Relaxed crystal structures

RaPdAs2 (Cmcm), relaxed in r2SCAN+rVV10:
{"group": "Cmcm", "cell": {"a": 4.799, "b": 17.54, "c": 4.624}, "sites": [["Ra", "4c", 0, 0.1051, 0.25], ["Pd", "4c", 0, 0.311, 0.25], ["As", "4c", 0, 0.4606, 0.25], ["As", "4c", 0, 0.7497, 0.25]]}

RaPdH2 (P4/mmm), relaxed in r2SCAN+rVV10:
{"group": "P4/mmm", "cell": {"a": 3.871, "c": 4.308}, "sites": [["Ra", "1d", 0.5, 0.5, 0.5], ["Pd", "1a", 0, 0, 0], ["H", "2f", 0, 0.5, 0]]}

RaGa2H (P3m1), relaxed in r2SCAN+rVV10:
{"group": "P3m1", "cell": {"a": 4.565, "c": 5.038}, "sites": [["Ra", "1a", 0, 0, 0], ["Ga", "1c", "2/3", "1/3", 0.5152], ["Ga", "1b", "1/3", "2/3", 0.4729], ["H", "1c", "2/3", "1/3", 0.8515]]}

RaTaN2 (P4/nmm), relaxed in r2SCAN+rVV10:
{"group": "P4/nmm", "origin": 2, "cell": {"a": 4.092, "c": 8.462}, "sites": [["Ra", "2c", 0.25, 0.25, 0.8513], ["Ta", "2c", 0.25, 0.25, 0.4272], ["N", "2b", 0.75, 0.25, 0.5], ["N", "2c", 0.25, 0.25, 0.208]]}

RaTaN2 (P4/nmm), relaxed in r2SCAN+rVV10:
{"group": "P4/nmm", "origin": 2, "cell": {"a": 3.991, "c": 11.239}, "sites": [["Ra", "2c", 0.25, 0.25, 0.7991], ["Ta", "2c", 0.25, 0.25, 0.4413], ["N", "2b", 0.75, 0.25, 0.5], ["N", "2c", 0.25, 0.25, 0.2782]]}

RaAgO2 (P4/mmm), relaxed in r2SCAN+rVV10:
{"group": "P4/mmm", "cell": {"a": 4.292, "c": 3.812}, "sites": [["Ra", "1d", 0.5, 0.5, 0.5], ["Ag", "1a", 0, 0, 0], ["O", "2f", 0, 0.5, 0]]}

RaAuO2 (P4/mmm), relaxed in r2SCAN+rVV10:
{"group": "P4/mmm", "cell": {"a": 4.299, "c": 3.837}, "sites": [["Ra", "1d", 0.5, 0.5, 0.5], ["Au", "1a", 0, 0, 0], ["O", "2f", 0, 0.5, 0]]}

RaPd2P (P4/nmm), relaxed in r2SCAN+rVV10:
{"group": "P4/nmm", "origin": 2, "cell": {"a": 5.802, "c": 5.631}, "sites": [["Ra", "2a", 0.75, 0.25, 0], ["Pd", "4e", 0, 0, 0.5], ["P", "2c", 0.25, 0.25, 0.7065]]}

RaPt2P (P4/nmm), relaxed in r2SCAN+rVV10:
{"group": "P4/nmm", "origin": 2, "cell": {"a": 5.759, "c": 5.66}, "sites": [["Ra", "2a", 0.75, 0.25, 0], ["Pt", "4e", 0, 0, 0.5], ["P", "2c", 0.25, 0.25, 0.7073]]}

RaAgO2 (Cmcm), relaxed in r2SCAN+rVV10:
{"group": "Cmcm", "cell": {"a": 3.955, "b": 17.634, "c": 4.355}, "sites": [["Ra", "4c", 0, 0.3333, 0.25], ["Ag", "4c", 0, 0.0622, 0.25], ["O", "4c", 0, 0.1804, 0.25], ["O", "4c", 0, 0.9435, 0.25]]}

RaPdH2 (P4/mbm), relaxed in r2SCAN+rVV10:
{"group": "P4/mbm", "cell": {"a": 5.943, "c": 3.907}, "sites": [["Ra", "2b", 0, 0, 0.5], ["Pd", "2d", 0, 0.5, 0], ["H", "4g", 0.2016, 0.7016, 0]]}

RaAuH2 (P4/mbm), relaxed in r2SCAN:
{"group": "P4/mbm", "cell": {"a": 6.078, "c": 4.131}, "sites": [["Ra", "2b", 0, 0, 0.5], ["Au", "2d", 0, 0.5, 0], ["H", "4g", 0.1973, 0.6973, 0]]}

RaAuH2 (I4/mcm), relaxed in r2SCAN:
{"group": "I4/mcm", "cell": {"a": 6.078, "c": 8.248}, "sites": [["Ra", "4a", 0, 0, 0.25], ["Au", "4d", 0, 0.5, 0], ["H", "8h", 0.1968, 0.6968, 0]]}

RaCuH2 (I4/mcm), relaxed in r2SCAN:
{"group": "I4/mcm", "cell": {"a": 5.829, "c": 8.115}, "sites": [["Ra", "4a", 0, 0, 0.25], ["Cu", "4d", 0, 0.5, 0], ["H", "8h", 0.1939, 0.6939, 0]]}

RaAuH2 (Cmcm), relaxed in r2SCAN:
{"group": "Cmcm", "cell": {"a": 3.988, "b": 15.576, "c": 4.961}, "sites": [["Ra", "4c", 0, 0.1464, 0.25], ["Au", "4c", 0, 0.4524, 0.25], ["H", "4c", 0, 0.7607, 0.25], ["H", "4c", 0, 0.9516, 0.25]]}

RaPd2As (P4/nmm), relaxed in r2SCAN:
{"group": "P4/nmm", "origin": 2, "cell": {"a": 5.981, "c": 5.683}, "sites": [["Ra", "2a", 0.75, 0.25, 0], ["Pd", "4e", 0, 0, 0.5], ["As", "2c", 0.25, 0.25, 0.7202]]}

RaAuH2 (I4/mcm), relaxed in r2SCAN+rVV10:
{"group": "I4/mcm", "cell": {"a": 6.022, "c": 8.159}, "sites": [["Ra", "4a", 0, 0, 0.25], ["Au", "4d", 0, 0.5, 0], ["H", "8h", 0.1991, 0.6991, 0]]}
